Relaxed structures: Pnma Ni2Si(001) on R-3m MgB9N(10-11)

4 cells of Ni2Si(001) on 2 of MgB9N(10-11), with [010] along [1-10-1]; the film is strained by +4.3% and −1.2% in the plane and −0.9% along its normal. The learned potential PET-MAD placed the film on the substrate, for up to three pairs of terminations. DFT then relaxed up to 6 Å on each side of the interface, with the rest of the substrate held and the rest of the film rigid, and the same atoms of each slab alone.

The interface (144 B, 16 Mg, 16 N, 64 Ni and 32 Si atoms), relaxed in r2SCAN+rVV10:
272
Lattice="2.7379 6.8397 0 -8.2138 6.8397 0 0 0 44.8" pbc="T T F"
B 0 3.509 6.892
B -2.738 10.348 6.892
B -0.003 0.467 7.04
B -3.538 5.949 6.995
B 1.938 5.949 6.995
B -1.937 5.95 6.995
B -2.741 7.307 7.04
B -4.675 12.79 6.995
N -2.737 2.497 7.14
N -5.475 9.336 7.14
Mg -5.471 7.343 7.361
Mg 0.005 7.343 7.361
B -1.503 3.034 7.628
B -4.571 4.779 7.565
B -0.9 4.781 7.561
B 0.905 4.779 7.565
B -6.711 9.876 7.625
B -4.241 9.874 7.628
B -1.235 9.876 7.625
B -3.638 11.621 7.561
B 0.001 2.02 7.673
B -2.737 8.86 7.673
B -4.022 4.061 9.15
B -1.452 4.062 9.15
B 1.453 4.06 9.15
B -5.475 5.128 9.088
B 0.001 5.128 9.088
B -4.19 10.902 9.15
B -0.881 2.346 9.216
B 0.882 2.346 9.215
B -3.619 9.186 9.216
B -1.856 9.186 9.215
Mg -2.738 6.588 9.391
Mg -5.476 13.428 9.391
N -2.737 4.525 9.788
N -5.475 11.364 9.788
B -5.476 6.608 9.881
B 0 6.608 9.881
B -6.347 8.105 10.049
B -0.872 8.105 10.049
B 0.001 3.638 10.086
B -4.605 8.107 10.051
B 0.871 8.107 10.051
B -2.737 10.478 10.086
B -2.738 4.572 11.289
B -6.347 6.933 11.347
B -4.605 6.933 11.347
B -0.871 6.933 11.347
B 0.871 6.933 11.347
B -5.476 11.412 11.289
B -5.476 8.454 11.502
B 0 8.454 11.502
N 0 3.639 11.612
N -2.738 10.479 11.612
Mg 0 1.61 12.094
Mg -2.738 8.45 12.094
B -3.623 5.843 12.188
B -1.853 5.843 12.188
B 1.853 5.843 12.188
B -4.591 12.683 12.188
B -2.738 3.097 12.315
B -4.193 4.141 12.255
B -1.283 4.141 12.255
B 1.283 4.141 12.255
B -5.476 9.937 12.315
B -4.021 10.981 12.255
B -4.193 5.154 13.74
B -1.283 5.154 13.74
B 1.283 5.154 13.74
B -2.738 6.198 13.68
B -4.021 11.994 13.74
B -5.476 13.037 13.68
B -3.623 3.452 13.807
B -1.853 3.452 13.807
B -6.361 10.291 13.807
B -4.591 10.291 13.807
Mg -5.476 7.685 13.901
Mg 0 7.685 13.901
N -5.476 5.656 14.382
N 0 5.656 14.382
B 0 0.841 14.492
B -2.738 7.68 14.492
B -0.871 2.362 14.648
B 0.871 2.362 14.648
B -3.609 9.202 14.648
B -1.867 9.202 14.648
B -2.738 4.723 14.706
B -5.476 11.563 14.706
B -5.476 5.668 15.903
B 0 5.668 15.903
B -0.871 1.19 15.961
B -7.342 8.029 15.961
B -3.609 8.029 15.961
B -1.867 8.029 15.961
B 0 2.711 16.116
B -2.738 9.55 16.116
N -2.738 4.735 16.226
N -5.476 11.575 16.226
Mg -2.738 2.706 16.708
Mg -5.476 9.546 16.708
B -6.361 6.939 16.802
B -4.591 6.939 16.802
B -0.885 6.939 16.802
B 0.885 6.939 16.802
B 0 4.193 16.929
B -4.021 5.237 16.868
B -1.455 5.237 16.868
B 1.455 5.237 16.868
B -2.738 11.033 16.929
B -4.193 12.077 16.868
B -5.476 7.294 18.294
B 0 7.294 18.294
B -4.591 4.548 18.421
B -0.885 4.548 18.421
B 0.885 4.548 18.421
B -6.931 6.25 18.354
B -4.021 6.25 18.354
B -1.455 6.25 18.354
B 1.455 6.25 18.354
B -3.623 11.387 18.421
Mg 0 1.942 18.514
Mg -2.738 8.781 18.514
N -2.738 6.752 18.996
N -5.476 13.592 18.996
B -5.476 8.776 19.106
B 0 8.776 19.106
B -3.609 3.458 19.262
B -1.867 3.458 19.262
B -5.476 5.819 19.32
B 0 5.819 19.32
B -6.347 10.298 19.262
B -4.605 10.298 19.262
B -2.736 6.762 20.53
B -5.472 13.598 20.496
B -1.862 2.288 20.555
B -6.344 9.121 20.55
B -4.613 9.12 20.595
B -0.871 9.136 20.599
B -2.724 3.807 20.721
B -5.475 10.645 20.731
N -5.471 5.805 20.832
N 0.002 5.861 20.844
Mg 0.054 3.815 21.228
B -0.863 1.218 21.365
B -6.758 6.32 21.445
B -7.318 8.031 21.356
Mg -2.761 10.628 21.428
B -2.716 5.274 21.543
B -4.193 6.282 21.485
B -1.277 6.346 21.499
B 1.29 6.356 21.472
B -3.648 8.014 21.468
B -1.862 8.046 21.473
B -5.474 12.134 21.529
B 0.029 1.592 22.835
B -6.767 7.348 22.879
B 1.315 7.401 22.913
B 1.902 5.686 23.039
B -4.226 7.25 22.991
B -1.299 7.334 23.03
B -2.775 8.332 23.013
B -4.564 12.503 23.013
Mg -2.677 3.138 23.129
B -3.633 5.542 23.055
B -1.828 5.618 23.053
Mg -5.528 9.819 23.144
B 0.173 3.112 23.545
N -5.518 7.748 23.611
N 0.036 7.824 23.642
B 1.017 4.469 23.796
B 0.041 0.16 23.904
B -4.591 4.373 23.916
B -0.733 4.558 23.851
B -2.782 9.812 23.858
B -3.613 11.376 23.858
B -2.788 6.795 23.987
Ni 0.702 6.239 24.843
Ni -3.71 8.379 25.169
Ni -0.711 3.102 25.31
Si -6.016 7.257 25.319
Si 0.308 8.525 25.43
Ni -5.362 5.186 25.546
Si -4.397 10.531 25.615
Si -1.179 5.281 25.736
Ni -1.694 9.683 25.777
Ni -0.021 0.819 25.867
Ni 1.549 4.196 25.864
Ni -3.16 6.169 25.992
Ni -0.909 7.235 26.787
Ni -5.599 8.949 26.754
Ni -2.351 3.732 26.879
Ni -4.574 12.425 26.891
Si 1.487 6.179 27.088
Si 0.462 2.699 27.224
Si -3.008 8.059 27.219
Si -4.309 4.554 27.347
Ni -5.013 6.722 27.745
Ni -1.561 1.554 27.797
Ni -0.263 4.887 27.834
Ni -3.575 10.241 27.8
Ni -7.4 7.555 28.445
Ni -1.261 9.242 28.449
Ni -6.064 10.942 28.434
Ni -2.589 5.885 28.493
Si -5.507 8.79 29.035
Si -2.082 3.673 29.099
Si -0.652 7.072 29.059
Si -4.14 12.226 29.069
Ni 0.078 2.91 29.444
Ni 1.485 6.323 29.389
Ni -3.364 8.077 29.427
Ni -4.729 4.645 29.495
Ni -0.846 5.175 30.298
Ni -5.648 6.889 30.278
Ni 0.518 8.583 30.282
Ni -4.298 10.297 30.276
Si -0.058 1.005 30.634
Si 1.311 4.425 30.634
Si -3.481 6.135 30.634
Si -2.112 9.554 30.634
Ni -2.955 3.973 31.264
Ni -1.586 7.392 31.264
Ni -6.377 9.102 31.264
Ni -5.008 12.522 31.264
Ni -0.558 3.115 31.906
Ni -5.35 4.825 31.906
Ni 0.811 6.534 31.906
Ni -3.981 8.244 31.906
Si -1.082 5.277 32.538
Si -5.874 6.987 32.538
Si 0.287 8.697 32.538
Si -4.505 10.407 32.538
Ni 0.171 0.912 32.89
Ni 1.54 4.332 32.89
Ni -3.252 6.042 32.89
Ni -1.883 9.462 32.89
Ni -2.337 3.795 33.73
Ni -0.968 7.214 33.73
Ni -5.76 8.924 33.73
Ni -4.391 12.344 33.73
Si 0.299 2.835 34.12
Si -4.493 4.545 34.12
Si 1.668 6.254 34.12
Si -3.124 7.964 34.12
Ni -1.613 1.583 34.72
Ni -0.244 5.003 34.72
Ni -5.036 6.713 34.72
Ni -3.667 10.132 34.72
Ni -2.647 5.866 35.322
Ni -7.439 7.576 35.322
Ni -1.278 9.286 35.322
Ni -6.07 10.996 35.322
Si -2.062 3.682 35.958
Si -0.693 7.102 35.958
Si -5.485 8.812 35.958
Si -4.116 12.232 35.958
Ni 0.021 2.95 36.392
Ni -4.771 4.66 36.392
Ni 1.39 6.37 36.392
Ni -3.402 8.08 36.392
Ni -0.829 5.183 37.194
Ni -5.621 6.893 37.194
Ni 0.54 8.603 37.194
Ni -4.252 10.313 37.194
Si -0.007 1.002 37.574
Si 1.362 4.422 37.574
Si -3.429 6.131 37.574
Si -2.06 9.551 37.574
Ni -2.968 3.983 37.957
Ni -1.599 7.403 37.957
Ni -6.39 9.113 37.957
Ni -5.021 12.532 37.957

The strained slab of Pnma Ni2Si(001) alone (64 Ni and 32 Si atoms), relaxed in r2SCAN+rVV10:
96
Lattice="2.7379 6.8397 0 -8.2138 6.8397 0 0 0 25.92" pbc="T T F"
Ni -0.405 3.08 6.473
Ni 0.965 6.503 6.473
Ni -5.311 4.832 6.857
Ni -3.951 8.233 6.853
Si -0.787 5.2 7.019
Si -5.887 7.004 6.991
Si 0.572 8.623 7.018
Si -4.497 10.416 6.991
Ni 0.198 0.892 7.418
Ni 1.575 4.31 7.414
Ni -2.978 5.971 7.453
Ni -1.62 9.394 7.451
Ni -2.145 3.73 8.198
Ni -0.777 7.152 8.198
Ni -5.824 8.934 8.233
Ni -4.458 12.35 8.232
Si 0.287 2.821 8.602
Si 1.654 6.238 8.602
Si -4.216 4.461 8.694
Si -2.85 7.881 8.693
Ni -4.933 6.68 9.166
Ni -3.564 10.101 9.172
Ni -1.546 1.542 9.34
Ni -0.178 4.963 9.341
Ni -2.55 5.803 9.943
Ni -7.35 7.527 9.883
Ni -1.181 9.222 9.941
Ni -5.983 10.946 9.884
Si -1.982 3.63 10.502
Si -0.612 7.05 10.502
Si -5.436 8.773 10.458
Si -4.068 12.193 10.458
Ni 0.17 2.887 10.869
Ni -4.672 4.613 10.87
Ni 1.54 6.307 10.869
Ni -3.302 8.032 10.869
Ni -5.584 6.858 11.701
Ni -4.216 10.278 11.702
Ni -0.79 5.139 11.751
Ni 0.579 8.559 11.75
Si 0.004 0.976 12.069
Si 1.373 4.396 12.069
Si -3.419 6.106 12.069
Si -2.05 9.526 12.069
Ni -2.893 3.944 12.7
Ni -1.524 7.364 12.7
Ni -6.315 9.074 12.7
Ni -4.946 12.493 12.7
Ni -0.496 3.086 13.341
Ni -5.287 4.796 13.341
Ni 0.873 6.506 13.341
Ni -3.919 8.216 13.341
Si -1.02 5.249 13.973
Si -5.811 6.958 13.973
Si 0.349 8.668 13.973
Si -4.443 10.378 13.973
Ni 0.233 0.884 14.326
Ni 1.602 4.304 14.326
Ni -3.19 6.013 14.326
Ni -1.821 9.433 14.326
Ni -2.275 3.766 15.166
Ni -0.906 7.186 15.166
Ni -5.697 8.896 15.166
Ni -4.328 12.315 15.166
Si 0.361 2.806 15.556
Si -4.43 4.516 15.556
Si 1.73 6.226 15.556
Si -3.061 7.936 15.556
Ni -1.551 1.554 16.156
Ni -0.182 4.974 16.156
Ni -4.973 6.684 16.156
Ni -3.604 10.104 16.156
Ni -2.585 5.838 16.757
Ni -7.377 7.547 16.757
Ni -1.216 9.257 16.757
Ni -6.008 10.967 16.757
Si -2 3.653 17.393
Si -0.631 7.073 17.393
Si -5.422 8.783 17.393
Si -4.053 12.203 17.393
Ni 0.083 2.922 17.828
Ni -4.708 4.632 17.828
Ni 1.452 6.341 17.828
Ni -3.339 8.051 17.828
Ni -0.767 5.154 18.63
Ni -5.559 6.864 18.63
Ni 0.602 8.574 18.63
Ni -4.19 10.284 18.63
Si 0.055 0.973 19.009
Si 1.424 4.393 19.009
Si -3.367 6.103 19.009
Si -1.998 9.523 19.009
Ni -2.906 3.954 19.392
Ni -1.537 7.374 19.392
Ni -6.328 9.084 19.392
Ni -4.959 12.504 19.392

The interface (144 B, 16 Mg, 16 N, 64 Ni and 32 Si atoms), relaxed in r2SCAN+rVV10:
272
Lattice="2.7379 6.8397 0 -8.2138 6.8397 0 0 0 44.8" pbc="T T F"
B -1.346 2.938 6.919
B -2.734 3.965 6.864
B -6.867 9.777 6.919
B -4.084 9.778 6.919
B -1.391 9.777 6.919
B -5.472 10.805 6.864
B -6.304 8.076 6.966
B -4.649 8.076 6.965
B -0.828 8.076 6.966
B 0.827 8.076 6.965
Mg -5.486 5.531 7.112
Mg -0.01 5.531 7.112
N 0.002 3.392 7.405
N -2.736 10.232 7.405
B -2.738 5.515 7.473
B -5.476 12.354 7.473
B -7.364 6.999 7.639
B -3.589 6.996 7.639
B -1.888 6.999 7.639
B 1.886 6.996 7.639
B -2.738 2.495 7.858
B -5.476 9.335 7.858
B 0.001 3.464 8.946
B -2.737 10.303 8.946
B -3.601 5.846 8.986
B -1.873 5.848 8.986
B 1.875 5.846 8.986
B -4.611 12.687 8.986
B 0 0.511 9.14
B -2.738 7.351 9.14
N -2.737 2.559 9.355
N -5.475 9.398 9.355
Mg -5.476 7.358 9.689
Mg 0 7.358 9.689
B -4.591 4.764 9.828
B -0.884 4.764 9.827
B 0.885 4.764 9.828
B -3.622 11.603 9.827
B -1.453 3.057 9.937
B -6.759 9.896 9.937
B -4.191 9.897 9.937
B -1.283 9.896 9.937
B 0.001 1.99 9.967
B -2.737 8.829 9.967
B -5.476 5.102 11.326
B 0 5.102 11.326
B -4.021 4.058 11.387
B -1.455 4.058 11.387
B 1.455 4.058 11.387
B -4.193 10.898 11.387
B -0.885 2.356 11.454
B 0.885 2.356 11.454
Mg -2.738 6.589 11.547
B -3.623 9.195 11.454
B -1.853 9.195 11.454
Mg -5.476 13.429 11.547
N -2.738 4.56 12.029
N -5.476 11.4 12.029
B -5.476 6.584 12.139
B 0 6.584 12.139
B -6.347 8.106 12.295
B -4.605 8.106 12.295
B -0.871 8.106 12.295
B 0.871 8.106 12.295
B 0 3.627 12.353
B -2.738 10.467 12.353
B -2.738 4.572 13.55
B -5.476 11.412 13.55
B -6.347 6.933 13.607
B -4.605 6.933 13.607
B -0.871 6.933 13.607
B 0.871 6.933 13.607
B -5.476 8.454 13.763
B 0 8.454 13.763
N 0 3.639 13.873
N -2.738 10.479 13.873
Mg 0 1.61 14.355
B -3.623 5.843 14.449
B -1.853 5.843 14.449
B 1.853 5.843 14.449
Mg -2.738 8.45 14.355
B -4.591 12.683 14.449
B -4.193 4.141 14.515
B -1.283 4.141 14.515
B 1.283 4.141 14.515
B -4.021 10.981 14.515
B -2.738 3.097 14.576
B -5.476 9.937 14.576
B -2.738 6.198 15.94
B -5.476 13.037 15.94
B -4.193 5.154 16.001
B -1.283 5.154 16.001
B 1.283 5.154 16.001
B -4.021 11.994 16.001
B -3.623 3.452 16.067
B -1.853 3.452 16.067
B -6.361 10.291 16.067
B -4.591 10.291 16.067
Mg -5.476 7.685 16.161
Mg 0 7.685 16.161
N -5.476 5.656 16.643
N 0 5.656 16.643
B 0 0.841 16.753
B -2.738 7.68 16.753
B -0.871 2.362 16.909
B 0.871 2.362 16.909
B -3.609 9.202 16.909
B -1.867 9.202 16.909
B -2.738 4.723 16.967
B -5.476 11.563 16.967
B -0.871 1.19 18.221
B -5.476 5.668 18.163
B 0 5.668 18.163
B -7.342 8.029 18.221
B -3.609 8.029 18.221
B -1.867 8.029 18.221
B 0 2.711 18.377
B -2.738 9.55 18.377
N -2.738 4.735 18.487
N -5.476 11.575 18.487
Mg -2.738 2.706 18.969
Mg -5.476 9.546 18.969
B -4.021 5.237 19.129
B -1.455 5.237 19.129
B 1.455 5.237 19.129
B -6.361 6.939 19.062
B -4.591 6.939 19.062
B -0.885 6.939 19.062
B 0.885 6.939 19.062
B -4.193 12.077 19.129
B 0 4.193 19.19
B -2.738 11.033 19.19
B 0.011 7.314 20.533
B -4.029 6.238 20.597
B -6.931 6.251 20.617
B -1.446 6.251 20.609
B 1.462 6.267 20.61
B -5.473 7.283 20.558
B -4.585 4.549 20.671
B -0.859 4.564 20.698
B 0.909 4.557 20.68
B -3.624 11.371 20.695
Mg 0.003 1.99 20.808
Mg -2.702 8.773 20.802
N -2.748 6.711 21.238
B 0.051 8.818 21.309
N -5.474 13.624 21.254
B -5.456 8.742 21.391
B -3.572 3.494 21.493
B -6.337 10.277 21.503
B -1.831 3.497 21.561
B -5.478 5.805 21.575
B 0.019 5.848 21.583
B -4.579 10.248 21.562
B -2.764 6.737 22.737
B -0.885 9.126 22.711
B -1.888 2.248 22.833
B -6.4 9.128 22.814
B -5.48 13.612 22.765
B -4.643 9.086 22.925
B -2.761 3.759 23.045
B -5.499 10.638 22.986
N -5.474 5.854 23.105
N -0.004 5.902 23.105
B -1.926 8.075 23.426
Mg -2.725 10.582 23.563
Mg -0.214 3.836 23.682
B -6.777 6.342 23.671
B 1.309 6.327 23.74
B -4.205 6.356 23.721
B -1.278 6.457 23.687
B -3.589 8.009 23.732
B -5.498 12.132 23.698
B -0.94 1.183 23.783
B -2.711 5.328 23.824
B -7.384 8.068 23.761
Ni -6.217 9.666 24.805
Ni -3.26 4.087 25.273
Ni -1.687 8.028 25.324
Ni -5.266 13.075 25.419
Si -1.523 5.71 25.644
Si -6.112 7.487 25.573
Ni -0.093 1.769 25.705
Ni -3.912 6.686 25.737
Si -2.299 2.044 25.779
Si -4.719 10.974 25.757
Ni 0.866 5.068 25.936
Ni -2.709 10.123 26.135
Ni -1.196 3.807 26.784
Ni -4.921 8.971 26.843
Ni -6.121 5.591 26.874
Ni -0.256 7.115 26.982
Si 0.989 3.135 27.117
Si -4.113 4.806 27.228
Si 1.894 6.645 27.301
Si -2.818 8.188 27.301
Ni -0.794 9.466 27.749
Ni -2.245 5.975 27.845
Ni -6.997 7.741 27.803
Ni -5.527 11.313 27.905
Ni -1.129 1.818 28.388
Ni 0.246 5.186 28.495
Ni -4.539 6.94 28.477
Ni -3.207 10.335 28.56
Si -1.67 3.956 29.047
Si -6.471 5.696 29.111
Si -5.125 9.111 29.1
Si -0.23 7.379 29.172
Ni 0.937 2.999 29.42
Ni -3.818 4.7 29.461
Ni 2.319 6.456 29.492
Ni -2.4 8.112 29.48
Ni -2.87 2.482 30.3
Ni -1.514 5.865 30.306
Ni -6.31 7.606 30.313
Ni -4.948 11.022 30.342
Si -0.259 1.502 30.665
Si 1.11 4.922 30.665
Si -3.681 6.632 30.665
Si -2.312 10.052 30.665
Ni -0.784 3.664 31.295
Ni -5.576 5.374 31.295
Ni 0.584 7.084 31.295
Ni -4.207 8.794 31.295
Ni -3.181 4.522 31.937
Ni -1.812 7.942 31.937
Ni -6.603 9.652 31.937
Ni -5.234 13.072 31.937
Si -2.657 2.36 32.569
Si -1.288 5.779 32.569
Si -6.08 7.489 32.569
Si -4.711 10.909 32.569
Ni -0.488 1.595 32.922
Ni 0.881 5.014 32.922
Ni -3.91 6.724 32.922
Ni -2.541 10.144 32.922
Ni -1.402 3.842 33.761
Ni -6.194 5.552 33.761
Ni -0.033 7.262 33.761
Ni -4.825 8.972 33.761
Si 0.753 3.092 34.151
Si -4.038 4.802 34.151
Si 2.122 6.512 34.151
Si -2.669 8.222 34.151
Ni -2.126 6.054 34.751
Ni -6.918 7.764 34.751
Ni -0.757 9.474 34.751
Ni -5.549 11.184 34.751
Ni -1.092 1.771 35.353
Ni 0.277 5.191 35.353
Ni -4.514 6.9 35.353
Ni -3.146 10.32 35.353
Si -1.677 3.955 35.989
Si -6.469 5.665 35.989
Si -0.308 7.375 35.989
Si -5.1 9.085 35.989
Ni 1.031 2.977 36.423
Ni -3.76 4.686 36.423
Ni 2.4 6.396 36.423
Ni -2.391 8.106 36.423
Ni -2.91 2.454 37.225
Ni -1.541 5.873 37.225
Ni -6.332 7.583 37.225
Ni -4.963 11.003 37.225
Si -0.31 1.505 37.605
Si 1.059 4.925 37.605
Si -3.733 6.635 37.605
Si -2.364 10.055 37.605
Ni -0.771 3.654 37.988
Ni -5.563 5.364 37.988
Ni 0.598 7.074 37.988
Ni -4.194 8.784 37.988

The interface (144 B, 16 Mg, 16 N, 64 Ni and 32 Si atoms), relaxed in r2SCAN+rVV10:
272
Lattice="2.7379 6.8397 0 -8.2138 6.8397 0 0 0 44.8" pbc="T T F"
B 0 3.509 6.88
B -2.738 10.348 6.88
B -0.003 0.467 7.029
B -3.538 5.949 6.983
B 1.938 5.949 6.983
B -1.937 5.95 6.983
B -2.741 7.307 7.029
B -4.675 12.79 6.983
N -2.737 2.497 7.128
N -5.475 9.336 7.128
Mg -5.471 7.343 7.349
Mg 0.005 7.343 7.349
B -0.9 4.781 7.55
B -3.638 11.621 7.55
B -1.503 3.034 7.617
B -4.571 4.779 7.553
B 0.905 4.779 7.553
B -6.711 9.876 7.613
B -4.241 9.874 7.617
B -1.235 9.876 7.613
B 0.001 2.02 7.662
B -2.737 8.86 7.662
B -4.022 4.061 9.138
B -1.452 4.062 9.138
B 1.453 4.06 9.138
B -5.475 5.128 9.077
B 0.001 5.128 9.077
B -4.19 10.902 9.138
B -0.881 2.346 9.204
B 0.882 2.346 9.203
B -3.619 9.186 9.204
B -1.856 9.186 9.203
Mg -2.738 6.588 9.379
Mg -5.476 13.428 9.379
N -2.737 4.525 9.777
N -5.475 11.364 9.777
B -5.476 6.608 9.869
B 0 6.608 9.869
B -6.347 8.105 10.037
B -4.605 8.107 10.039
B -0.872 8.105 10.037
B 0.871 8.107 10.039
B 0.001 3.638 10.074
B -2.737 10.478 10.074
B -2.738 4.572 11.277
B -6.347 6.933 11.335
B -4.605 6.933 11.335
B -0.871 6.933 11.335
B 0.871 6.933 11.335
B -5.476 11.412 11.277
B -5.476 8.454 11.491
B 0 8.454 11.491
N 0 3.639 11.601
N -2.738 10.479 11.601
Mg 0 1.61 12.083
Mg -2.738 8.45 12.083
B -4.193 4.141 12.243
B -1.283 4.141 12.243
B 1.283 4.141 12.243
B -3.623 5.843 12.176
B -1.853 5.843 12.176
B 1.853 5.843 12.176
B -4.021 10.981 12.243
B -4.591 12.683 12.176
B -2.738 3.097 12.303
B -5.476 9.937 12.303
B -4.193 5.154 13.729
B -1.283 5.154 13.729
B 1.283 5.154 13.729
B -2.738 6.198 13.668
B -4.021 11.994 13.729
B -5.476 13.037 13.668
B -3.623 3.452 13.795
B -1.853 3.452 13.795
B -6.361 10.291 13.795
B -4.591 10.291 13.795
Mg -5.476 7.685 13.889
Mg 0 7.685 13.889
N -5.476 5.656 14.371
N 0 5.656 14.371
B 0 0.841 14.481
B -2.738 7.68 14.481
B -0.871 2.362 14.636
B 0.871 2.362 14.636
B -3.609 9.202 14.636
B -1.867 9.202 14.636
B -2.738 4.723 14.694
B -5.476 11.563 14.694
B -0.871 1.19 15.949
B -5.476 5.668 15.891
B 0 5.668 15.891
B -7.342 8.029 15.949
B -3.609 8.029 15.949
B -1.867 8.029 15.949
B 0 2.711 16.105
B -2.738 9.55 16.105
N -2.738 4.735 16.215
N -5.476 11.575 16.215
Mg -2.738 2.706 16.697
Mg -5.476 9.546 16.697
B -6.361 6.939 16.79
B -4.591 6.939 16.79
B -0.885 6.939 16.79
B 0.885 6.939 16.79
B 0 4.193 16.917
B -4.021 5.237 16.857
B -1.455 5.237 16.857
B 1.455 5.237 16.857
B -2.738 11.033 16.917
B -4.193 12.077 16.857
B -6.931 6.25 18.342
B -4.021 6.25 18.342
B -1.455 6.25 18.342
B 1.455 6.25 18.342
B -5.476 7.294 18.282
B 0 7.294 18.282
B -4.591 4.548 18.409
B -0.885 4.548 18.409
B 0.885 4.548 18.409
B -3.623 11.387 18.409
Mg 0 1.942 18.503
Mg -2.738 8.781 18.503
N -2.738 6.752 18.985
N -5.476 13.592 18.985
B -5.476 8.776 19.095
B 0 8.776 19.095
B -3.609 3.458 19.25
B -1.867 3.458 19.25
B -5.476 5.819 19.308
B 0 5.819 19.308
B -6.347 10.298 19.25
B -4.605 10.298 19.25
B -2.728 6.764 20.5
B -5.477 13.599 20.506
B -1.869 2.28 20.559
B -6.346 9.132 20.561
B -4.601 9.126 20.567
B -0.861 9.123 20.569
B -2.744 3.801 20.718
B -5.474 10.651 20.705
N -5.465 5.84 20.821
N 0.012 5.828 20.829
Mg -0.101 3.79 21.305
Mg -2.721 10.645 21.319
B -0.88 1.2 21.403
B -1.279 6.326 21.441
B -7.331 8.046 21.401
B -3.603 8.044 21.422
B -1.829 8.028 21.412
B -2.743 5.279 21.522
B -6.745 6.334 21.459
B -4.183 6.33 21.457
B 1.287 6.325 21.485
B -5.462 12.116 21.55
B 0.019 1.55 22.92
B -6.725 7.342 22.931
B -4.163 7.323 22.935
B -1.261 7.292 22.934
B 1.319 7.357 22.935
B -3.643 5.626 23.04
B -1.818 5.618 22.981
B -2.706 8.372 22.953
Mg -5.508 9.945 23.003
B -4.54 12.48 23.013
B 1.875 5.65 23.078
Mg -2.88 2.983 23.226
N -5.435 7.861 23.492
N 0.018 7.752 23.596
B -0.015 3.052 23.707
B -0.857 4.449 23.657
B -2.72 9.884 23.694
B -4.657 4.491 23.844
B -8.112 6.94 23.921
B -3.697 11.28 23.899
B 0.887 4.532 23.993
B -2.683 6.838 23.971
Si -5.355 8.311 25.199
Ni -3.046 8.47 25.226
Ni -3.393 4.884 25.295
Ni 1.834 5.867 25.264
Si 0.053 7.337 25.336
Ni 1.145 3.038 25.418
Si -1.318 3.662 25.532
Ni -4.761 10.523 25.514
Si -5.788 5.301 25.614
Ni -1.884 6.447 26.026
Ni -7.126 7.279 26.074
Ni -0.652 9.4 26.244
Ni -1.046 1.619 26.59
Ni 0.135 5.097 26.751
Ni -4.48 6.838 26.769
Ni -3.04 10.204 27.082
Si 2.108 6.306 27.419
Si -2.47 8.088 27.417
Si 0.582 2.956 27.531
Si -3.966 4.628 27.45
Ni -5.45 9.034 27.554
Ni -0.283 7.322 27.729
Ni -1.776 3.901 27.755
Ni -6.626 5.575 27.769
Ni -2.743 6.154 28.584
Ni -7.609 7.827 28.595
Ni -6.267 11.253 28.577
Ni -1.214 9.527 28.681
Si -1.825 1.948 28.932
Si -5.408 7.13 28.929
Si -0.601 5.419 28.965
Si -4.187 10.521 28.987
Ni -3.499 8.387 29.506
Ni -4.895 4.913 29.58
Ni 1.293 6.616 29.616
Ni -0.087 3.242 29.679
Ni -2.472 4.102 30.241
Ni -1.122 7.481 30.227
Ni -5.891 9.201 30.195
Ni -4.537 12.635 30.24
Si 0.412 1.112 30.856
Si 1.781 4.532 30.856
Si -3.01 6.242 30.856
Si -1.642 9.662 30.856
Ni -1.756 1.876 31.211
Ni -0.387 5.295 31.211
Ni -5.178 7.005 31.211
Ni -3.809 10.425 31.211
Ni 0.521 3.057 32.066
Ni -4.27 4.767 32.066
Ni 1.89 6.476 32.066
Ni -2.901 8.186 32.066
Si -1.646 3.821 32.42
Si -6.438 5.531 32.42
Si -0.277 7.241 32.42
Si -5.069 8.951 32.42
Ni -2.172 5.983 33.051
Ni -6.964 7.693 33.051
Ni -0.803 9.403 33.051
Ni -5.595 11.113 33.051
Ni -1.146 1.705 33.658
Ni 0.223 5.125 33.658
Ni -4.568 6.835 33.658
Ni -3.199 10.255 33.658
Si 0.724 2.967 34.343
Si -4.068 4.677 34.343
Si 2.093 6.387 34.343
Si -2.699 8.097 34.343
Ni -1.866 3.917 34.656
Ni -6.658 5.627 34.656
Ni -0.497 7.337 34.656
Ni -5.289 9.047 34.656
Ni -2.798 6.159 35.495
Ni -7.589 7.869 35.495
Ni -1.429 9.579 35.495
Ni -6.22 11.289 35.495
Si -1.952 1.971 35.834
Si -0.583 5.391 35.834
Si -5.375 7.101 35.834
Si -4.006 10.52 35.834
Ni -0.057 3.217 36.643
Ni -4.848 4.927 36.643
Ni 1.312 6.637 36.643
Ni -3.479 8.347 36.643
Ni -2.505 4.095 37.066
Ni -1.136 7.515 37.066
Ni -5.928 9.225 37.066
Ni -4.559 12.645 37.066
Si 0.411 1.117 37.769
Si 1.78 4.537 37.769
Si -3.012 6.247 37.769
Si -1.643 9.667 37.769
Ni -1.819 1.884 37.98
Ni -0.45 5.304 37.98
Ni -5.242 7.014 37.98
Ni -3.873 10.433 37.98
